Relaxed crystal structures

K3NbO2(O2)2 (P-42m), relaxed in r2SCAN:
{"group": "P-42m", "cell": {"a": 6.735, "c": 7.522}, "sites": [["Nb", "1a", 0, 0, 0], ["Nb", "1b", 0.5, 0.5, 0.5], ["K", "1c", 0, 0, 0.5], ["K", "1d", 0.5, 0.5, 0], ["K", "4m", 0, 0.5, 0.2374], ["O", "4n", 0.1415, 0.1415, 0.1968], ["O", "4n", 0.2144, 0.2144, 0.0225], ["O", "4n", 0.6602, 0.6602, 0.6418]]}

Cs3NbO2(O2)2 (P-42m), relaxed in r2SCAN:
{"group": "P-42m", "cell": {"a": 7.364, "c": 8.121}, "sites": [["Nb", "1a", 0, 0, 0], ["Nb", "1b", 0.5, 0.5, 0.5], ["Cs", "1c", 0, 0, 0.5], ["Cs", "1d", 0.5, 0.5, 0], ["Cs", "4m", 0, 0.5, 0.2448], ["O", "4n", 0.1303, 0.1303, 0.1815], ["O", "4n", 0.1967, 0.1967, 0.0203], ["O", "4n", 0.6466, 0.6466, 0.6315]]}

Cs3NbO2(O2)2 (P2), relaxed in r2SCAN:
{"group": "P2", "cell": {"a": 7.282, "b": 7.377, "c": 8.309, "beta": 87.89}, "sites": [["Nb", "1a", 0, 0, 0], ["Nb", "1d", 0.5, 0.5349, 0.5], ["Cs", "1b", 0, 0.9402, 0.5], ["Cs", "1c", 0.5, 0.5036, 0], ["Cs", "2e", -0.0226, 0.4982, 0.2471], ["Cs", "2e", 0.4896, 0.0115, 0.248], ["O", "2e", 0.1142, 0.1292, 0.1838], ["O", "2e", 0.8543, 0.8676, 0.1712], ["O", "2e", 0.1953, 0.1973, 0.029], ["O", "2e", 0.7992, 0.804, 0.0109], ["O", "2e", 0.6934, 0.6802, 0.5662], ["O", "2e", 0.5886, 0.3895, 0.3322]]}

Cs3NbO2(O2)2 (P1), relaxed in r2SCAN:
{"group": "P1", "cell": {"a": 10.26, "b": 6.553, "c": 6.652, "alpha": 100.57, "beta": 89.96, "gamma": 89.05}, "sites": [["Nb", "1a", 0, 0, 0], ["Nb", "1a", 0.5243, 0.5275, 0.5036], ["Cs", "1a", 0.9823, 0.4968, 0.4957], ["Cs", "1a", 0.4962, 1.014, 0.0588], ["Cs", "1a", 0.2683, 0.4917, -0.0338], ["Cs", "1a", 0.7416, 0.5259, 0.0088], ["Cs", "1a", 0.2621, -0.0354, 0.499], ["Cs", "1a", 0.7332, 0.0211, 0.5312], ["O", "1a", 0.1303, 0.1771, 0.1759], ["O", "1a", 0.8611, 0.1677, 0.1731], ["O", "1a", -0.0005, 0.9616, 0.6938], ["O", "1a", 0.006, 0.689, 0.9548], ["O", "1a", 0.199, 0.022, 0.0195], ["O", "1a", 0.7986, 0.0126, 0.0137], ["O", "1a", -0.0026, 0.1862, 0.7834], ["O", "1a", 0.0038, 0.7744, 0.1771], ["O", "1a", 0.703, 0.5433, 0.5485], ["O", "1a", 0.4861, 0.6128, 0.2574], ["O", "1a", 0.475, 0.256, 0.5019], ["O", "1a", 0.4369, 0.7032, 0.7112]]}

Cs3NbO2(O2)2 (C2), relaxed in r2SCAN:
{"group": "C2", "cell": {"a": 11.244, "b": 7.299, "c": 10.946, "beta": 99.85}, "sites": [["Nb", "2a", 0, 0, 0], ["Nb", "2b", 0, 0.4567, 0.5], ["Cs", "4c", 0.7548, 0.0161, 0.2509], ["Cs", "4c", 0.8877, 0.5039, 0.1386], ["Cs", "4c", 0.1335, -0.0133, 0.3826], ["O", "4c", 0.9813, 0.1293, 0.1568], ["O", "4c", 0.8466, 0.8697, 0.0178], ["O", "4c", 0.0914, 0.1974, 0.1138], ["O", "4c", 0.8914, 0.8008, 0.9066], ["O", "4c", -0.0505, 0.6039, 0.6199], ["O", "4c", 0.8739, 0.3087, 0.4244]]}

Rb3NbO2(O2)2 (P1), relaxed in r2SCAN:
{"group": "P1", "cell": {"a": 9.836, "b": 6.299, "c": 6.391, "alpha": 101.65, "beta": 90.14, "gamma": 89.37}, "sites": [["Nb", "1a", 0, 0, 0], ["Nb", "1a", 0.5195, 0.509, 0.4861], ["Rb", "1a", 0.9756, 0.4994, 0.4991], ["Rb", "1a", 0.4962, -0.0306, 0.034], ["Rb", "1a", 0.2634, 0.475, 0.9656], ["Rb", "1a", 0.7471, 0.518, 0.0009], ["Rb", "1a", 0.2626, 0.9603, 0.4802], ["Rb", "1a", 0.7397, 0.0099, 0.5223], ["O", "1a", 0.1309, 0.1915, 0.1925], ["O", "1a", 0.8518, 0.1723, 0.1751], ["O", "1a", 0.0054, 0.9562, 0.6805], ["O", "1a", 0.0083, 0.6762, 0.9519], ["O", "1a", 0.2065, 0.0303, 0.032], ["O", "1a", 0.7901, 0.0077, 0.0034], ["O", "1a", 1, 0.1913, 0.7753], ["O", "1a", 0.0017, 0.768, 0.1845], ["O", "1a", 0.698, 0.5678, 0.575], ["O", "1a", 0.4935, 0.5906, 0.2241], ["O", "1a", 0.4893, 0.2154, 0.4667], ["O", "1a", 0.401, 0.67, 0.6815]]}

Ba3Nb5O10 (I4mm), relaxed in r2SCAN:
{"group": "I4mm", "cell": {"a": 4.179, "c": 29.589}, "sites": [["Nb", "4b", 0, 0.5, 0], ["Nb", "2a", 0, 0, 0.0674], ["Nb", "2a", 0, 0, 0.9315], ["Nb", "2a", 0, 0, 0.2072], ["Ba", "2a", 0, 0, 0.6367], ["Ba", "2a", 0, 0, 0.7718], ["Ba", "2a", 0, 0, 0.3665], ["O", "2a", 0, 0, 0.5], ["O", "4b", 0, 0.5, 0.0715], ["O", "4b", 0, 0.5, 0.9284], ["O", "2a", 0, 0, 0.1406], ["O", "4b", 0, 0.5, 0.2072], ["O", "2a", 0, 0, 0.274], ["O", "2a", 0, 0, 0.859]]}

KBa2NbO5 (C2), relaxed in r2SCAN:
{"group": "C2", "cell": {"a": 10.368, "b": 6.153, "c": 10.661, "beta": 108.07}, "sites": [["Nb", "2a", 0, 0, 0], ["Nb", "2b", 0, 0.4712, 0.5], ["Ba", "4c", 0.7558, -0.0146, 0.2838], ["Ba", "4c", 0.8589, 0.4984, 0.0835], ["K", "4c", 0.1132, -0.0229, 0.3247], ["O", "4c", 0.8813, 0.0174, 0.116], ["O", "4c", 0.116, 0.2337, 0.1162], ["O", "4c", 0.1186, 0.7695, 0.1103], ["O", "4c", 1.0483, 0.6432, 0.6497], ["O", "4c", 0.8521, 0.2993, 0.4991]]}

KBaNbO4 (P-3m1), no spin, relaxed in r2SCAN:
{"group": "P-3m1", "cell": {"a": 6.235, "c": 8.063}, "sites": [["Ba", "1a", 0, 0, 0], ["Ba", "1b", 0, 0, 0.5], ["K", "2d", "1/3", "2/3", 0.8323], ["Nb", "2d", "1/3", "2/3", 0.3065], ["O", "2d", "1/3", "2/3", 0.531], ["O", "6i", 0.1715, 0.8285, 0.227]]}

K2Ba4Nb2O9(O2) (P1), relaxed in r2SCAN:
{"group": "P1", "cell": {"a": 6.046, "b": 6.145, "c": 10.671, "alpha": 105.39, "beta": 105.95, "gamma": 61.07}, "sites": [["Nb", "1a", 0, 0, 0], ["Nb", "1a", 0.5474, 0.4785, 0.4887], ["Ba", "1a", 0.7784, 0.7409, 0.2766], ["Ba", "1a", 0.2938, 0.2424, 0.6967], ["Ba", "1a", 0.3598, 0.3759, 0.0753], ["Ba", "1a", 0.634, 0.6581, 0.9019], ["K", "1a", 0.1519, 0.0946, 0.3214], ["K", "1a", 0.9225, 0.8529, 0.6624], ["O", "1a", 0.6694, 0.0823, -0.1174], ["O", "1a", 0.9322, 0.8527, 0.1106], ["O", "1a", 0.8498, 0.3514, 0.1068], ["O", "1a", 0.3488, 0.9608, 0.0988], ["O", "1a", 0.0755, 0.1856, 0.8633], ["O", "1a", 0.892, 0.2823, 0.7428], ["O", "1a", 0.1698, 0.673, 0.8872], ["O", "1a", 0.4081, 0.7111, 0.6304], ["O", "1a", 0.3255, 0.6024, 0.3383], ["O", "1a", 0.5614, 0.1635, 0.479], ["O", "1a", 0.8582, 0.4647, 0.4797]]}

K2Ba4Nb2O9(O2) (P1), no spin, relaxed in r2SCAN:
{"group": "P1", "cell": {"a": 6.047, "b": 6.145, "c": 10.671, "alpha": 105.39, "beta": 105.96, "gamma": 61.06}, "sites": [["Nb", "1a", 0, 0, 0], ["Nb", "1a", 0.5475, 0.4784, 0.4886], ["Ba", "1a", 0.7784, 0.7408, 0.2766], ["Ba", "1a", 0.2937, 0.2425, 0.6966], ["Ba", "1a", 0.3598, 0.3758, 0.0753], ["Ba", "1a", 0.634, 0.6581, 0.9019], ["K", "1a", 0.1519, 0.0944, 0.3214], ["K", "1a", 0.9225, 0.8529, 0.6623], ["O", "1a", 0.8496, 0.3513, 0.1068], ["O", "1a", 0.9323, 0.8525, 0.1105], ["O", "1a", 1.0755, 0.1855, -0.1366], ["O", "1a", 0.3489, 0.9606, 0.0989], ["O", "1a", -0.108, 0.2823, 0.7429], ["O", "1a", 0.6694, 0.0823, 0.8826], ["O", "1a", 0.17, 0.673, 0.8872], ["O", "1a", 0.4079, 0.7111, 0.6303], ["O", "1a", 0.3258, 0.6023, 0.3383], ["O", "1a", 0.5616, 0.1634, 0.479], ["O", "1a", 0.8584, 0.4646, 0.4798]]}

KBa4Nb3O12 (Im-3m), no spin, relaxed in r2SCAN:
{"group": "Im-3m", "cell": {"a": 8.443}, "sites": [["K", "2a", 0, 0, 0], ["Nb", "6b", 0, 0.5, 0.5], ["Ba", "8c", 0.25, 0.25, 0.25], ["O", "12e", 0.2791, 0, 0], ["O", "12d", 0.25, 0, 0.5]]}
